Relaxed surfaces of LaCuOSe (P4/nmm)

Miller indices refer to the conventional cell with roughly a = 4.1 Å, c = 8.8 Å. A slab's termination, or an adsorbate's site, needn't be the most stable one. Unless it was free, the lattice is the bulk crystal's, which may come from another functional.

A (102) slab (8 Cu, 8 La, 8 O and 8 Se atoms), relaxed in r2SCAN:
32
Lattice="4.0566 0 0 0 11.9833 0 0 0 26.089" pbc="T T F"
O 3.042 8.511 7.865
Se 3.042 11.973 8.205
Cu 3.042 2.37 8.431
La 3.042 6.296 8.59
La 1.014 9.434 8.611
Se 1.014 3.666 8.673
Cu 1.014 0.958 9.31
O 1.014 7.188 9.334
Cu 3.042 11.794 10.664
O 3.042 5.848 10.847
Se 3.042 9.346 11.295
La 3.042 3.535 11.461
La 1.014 6.75 11.724
Se 1.014 0.899 11.804
O 1.014 4.448 12.305
Cu 1.014 10.44 12.285
O 3.042 3.04 13.784
Cu 3.042 9.031 13.804
Se 3.042 6.588 14.285
La 3.042 0.738 14.365
La 1.014 3.953 14.628
Se 1.014 10.125 14.794
O 1.014 1.639 15.242
Cu 1.014 7.677 15.425
O 3.042 0.3 16.755
Cu 3.042 6.53 16.779
Se 3.042 3.822 17.416
La 1.014 1.191 17.499
La 3.042 10.037 17.478
Cu 1.014 5.117 17.658
Se 1.014 7.498 17.883
O 1.014 10.96 18.224

A (001) slab (8 Cu, 8 La, 8 O and 8 Se atoms), relaxed in r2SCAN:
32
Lattice="5.7369 0 0 0 5.7369 0 0 0 33.2781" pbc="T T F"
Cu 2.868 1.434 8.532
Cu 2.868 4.303 8.532
Se 4.554 0 8.942
Se 1.183 2.868 8.942
La 1.422 0 11.006
La 4.315 2.868 11.006
O 0 1.434 12.239
O 2.868 1.434 12.226
O 0 4.303 12.239
O 2.868 4.303 12.226
La 4.297 0 13.47
La 1.44 2.868 13.47
Se 1.435 0 15.167
Se 4.301 2.868 15.167
Cu 0 1.434 16.642
Cu 2.868 1.434 16.636
Cu 0 4.303 16.642
Cu 2.868 4.303 16.636
Se 4.304 0 18.111
Se 1.433 2.868 18.111
La 1.428 0 19.808
La 4.309 2.868 19.808
O 2.868 1.434 21.039
O 2.868 4.303 21.039
O 0 1.434 21.052
O 0 4.303 21.052
La 4.29 0 22.273
La 1.447 2.868 22.273
Se 1.685 0 24.336
Se 4.052 2.868 24.336
Cu 0 1.434 24.746
Cu 0 4.303 24.746

A (101) slab (6 Cu, 6 La, 6 O and 6 Se atoms), relaxed in r2SCAN:
24
Lattice="4.0566 0 0 0 9.7073 0 0 0 26.0838" pbc="T T F"
Se 3.042 1.388 7.871
O 3.042 7.539 8.441
La 1.014 8.637 8.844
Cu 1.014 2.137 8.851
La 3.042 5.658 9.796
O 1.014 6.725 10.245
Cu 3.042 1.702 10.318
Se 1.014 3.339 10.925
Se 3.042 9.354 11.589
Cu 1.014 1.086 11.968
O 3.042 5.913 12.114
La 1.014 7.037 12.664
La 3.042 3.902 13.42
O 1.014 5.025 13.97
Cu 3.042 0.145 14.115
Se 1.014 1.585 14.495
Se 3.042 7.6 15.158
O 3.042 4.214 15.839
Cu 1.014 9.237 15.765
La 1.014 5.281 16.288
La 3.042 2.302 17.24
Cu 3.042 8.801 17.233
O 1.014 3.4 17.643
Se 1.014 9.55 18.212

A (103) slab (10 Cu, 10 La, 10 O and 10 Se atoms), relaxed in r2SCAN:
40
Lattice="4.0566 0 0 0 15.0292 0 0 0 26.3517" pbc="T T F"
Se 1.014 9.373 7.766
O 3.042 14.103 7.78
La 3.042 11.792 8.144
Cu 1.014 7.218 8.35
Se 3.042 2.355 8.737
La 1.014 14.862 8.669
O 1.014 12.565 9.052
Cu 3.042 4.578 9.498
Cu 1.014 2.998 10.061
Se 1.014 5.748 10.07
O 3.042 11.022 10.339
La 3.042 8.68 10.408
Cu 3.042 1.804 11.166
La 1.014 11.739 11.326
Se 3.042 14.327 11.361
O 1.014 9.343 11.451
Se 1.014 2.608 12.515
Cu 1.014 0.093 12.61
O 3.042 7.635 12.572
La 3.042 5.268 12.775
La 1.014 8.367 13.577
Cu 3.042 13.541 13.742
O 1.014 5.999 13.78
Se 3.042 11.027 13.837
O 3.042 4.291 14.9
La 3.042 1.896 15.026
Se 1.014 14.337 14.99
Cu 1.014 11.831 15.186
La 1.014 4.955 15.944
O 1.014 2.613 16.013
Se 3.042 7.887 16.282
Cu 3.042 10.637 16.291
Cu 1.014 9.057 16.854
O 3.042 1.069 17.3
Se 1.014 11.279 17.615
La 3.042 13.802 17.683
Cu 3.042 6.416 18.002
La 1.014 1.843 18.208
Se 3.042 4.262 18.586
O 1.014 14.561 18.572
